Relaxed point defects in K24Ir8O33 (Amm2)

Each is one defect in a periodic cell, named by the atoms that it adds and removes. Nearby atoms may have rearranged, and its site needn't be the most stable one. Unless it was free, the lattice is the bulk crystal's, which may come from another functional.

One O vacancy (Ir16K48O65, net moment 16 μB), relaxed in r2SCAN:
129
Lattice="0 0 -8.8766 0 -8.9285 0 -28.9201 0 0" pbc="T T T"
O -21.64 -7.078 -8.874
O -18.051 -6.315 -8.873
Ir -18.05 -4.464 -8.872
K -0.007 -4.464 -8.861
O -18.051 -2.614 -8.873
O -21.64 -1.85 -8.874
K -25.235 0 -8.869
Ir -21.636 0 -8.873
Ir -14.47 0 -8.876
K -3.704 0 -8.872
O -25.263 -6.319 -8.841
O -3.677 -6.319 -8.845
Ir -25.242 -4.464 -8.84
Ir -3.697 -4.464 -8.844
O -25.263 -2.61 -8.841
O -3.677 -2.61 -8.845
O -0.009 0 -7.07
O -25.477 -4.464 -7.003
O -18.077 -4.464 -7.024
O -10.862 -4.464 -7.028
O -3.461 -4.464 -7.007
O -21.668 0 -7.025
O -14.471 0 -7.027
O -7.27 0 -7.03
K -23.447 -6.705 -6.661
K -19.849 -6.692 -6.664
K -16.263 -6.696 -6.658
K -12.678 -6.696 -6.66
K -9.092 -6.692 -6.669
K -5.493 -6.705 -6.666
K -23.447 -2.224 -6.661
K -19.849 -2.237 -6.664
K -16.263 -2.233 -6.658
K -12.678 -2.233 -6.66
K -9.092 -2.237 -6.669
K -5.493 -2.223 -6.666
K -27.069 -6.72 -6.629
K -1.87 -6.72 -6.631
K -27.069 -2.208 -6.629
K -1.87 -2.209 -6.631
O -21.714 -4.464 -6.299
O -14.469 -4.464 -6.291
O -7.224 -4.464 -6.303
O -25.261 0 -6.293
O -18.064 0 -6.29
O -10.875 0 -6.294
O -3.677 0 -6.297
O -0.007 -4.464 -6.219
O -21.618 -6.315 -4.451
O -7.322 -6.315 -4.456
Ir -21.607 -4.464 -4.451
Ir -7.333 -4.464 -4.456
O -21.618 -2.614 -4.451
O -7.322 -2.614 -4.456
K -0.012 0 -4.47
O -25.191 -7.083 -4.442
O -18.047 -7.078 -4.441
O -10.893 -7.078 -4.445
O -3.749 -7.083 -4.446
O -0.009 -6.36 -4.429
O -14.47 -6.315 -4.442
K -25.03 -4.464 -4.407
K -18.046 -4.464 -4.433
Ir -14.47 -4.464 -4.443
K -10.896 -4.464 -4.437
K -3.913 -4.464 -4.411
Ir -0.01 -4.464 -4.403
O -14.47 -2.614 -4.442
O -0.009 -2.568 -4.429
O -18.047 -1.85 -4.441
O -10.893 -1.85 -4.445
O -25.191 -1.846 -4.442
O -3.749 -1.846 -4.446
Ir -25.209 0 -4.446
K -21.617 0 -4.437
Ir -18.049 0 -4.441
K -14.471 0 -4.438
Ir -10.892 0 -4.446
K -7.324 0 -4.442
Ir -3.731 0 -4.45
O -27.427 -4.464 -3.429
O -1.517 -4.464 -3.437
O -21.516 -4.464 -2.607
O -14.472 -4.464 -2.594
O -7.425 -4.464 -2.612
O -25.185 0 -2.591
O -18.037 0 -2.593
O -10.906 0 -2.597
O -3.757 0 -2.595
K -26.983 -6.809 -2.252
K -1.958 -6.807 -2.255
K -26.983 -2.12 -2.252
K -1.958 -2.121 -2.255
K -23.399 -6.714 -2.206
K -19.825 -6.695 -2.219
K -16.256 -6.696 -2.219
K -12.685 -6.696 -2.221
K -9.117 -6.695 -2.223
K -5.542 -6.714 -2.21
K -23.399 -2.215 -2.206
K -19.825 -2.233 -2.219
K -16.256 -2.232 -2.219
K -12.685 -2.232 -2.221
K -9.117 -2.233 -2.223
K -5.542 -2.215 -2.21
O -0.011 0 -1.885
O -24.911 -4.464 -1.773
O -18.017 -4.464 -1.843
O -10.925 -4.464 -1.847
O -4.029 -4.464 -1.777
O -21.607 0 -1.845
O -14.47 0 -1.848
O -7.336 0 -1.85
O -14.47 -7.078 0
O -7.3 -7.078 -0.002
O -0.01 -7.07 -0.05
O -10.89 -6.315 0
K -21.675 -4.464 -0.02
K -14.471 -4.464 -0.005
Ir -10.891 -4.464 0
K -7.266 -4.464 -0.025
O -10.89 -2.614 0
O -14.47 -1.85 0
O -7.3 -1.85 -0.002
O -0.01 -1.858 -0.05
K -18.047 0 -0.002
K -10.895 0 -0.006
Ir -7.304 0 -0.001
Ir -0.01 0 -0.038
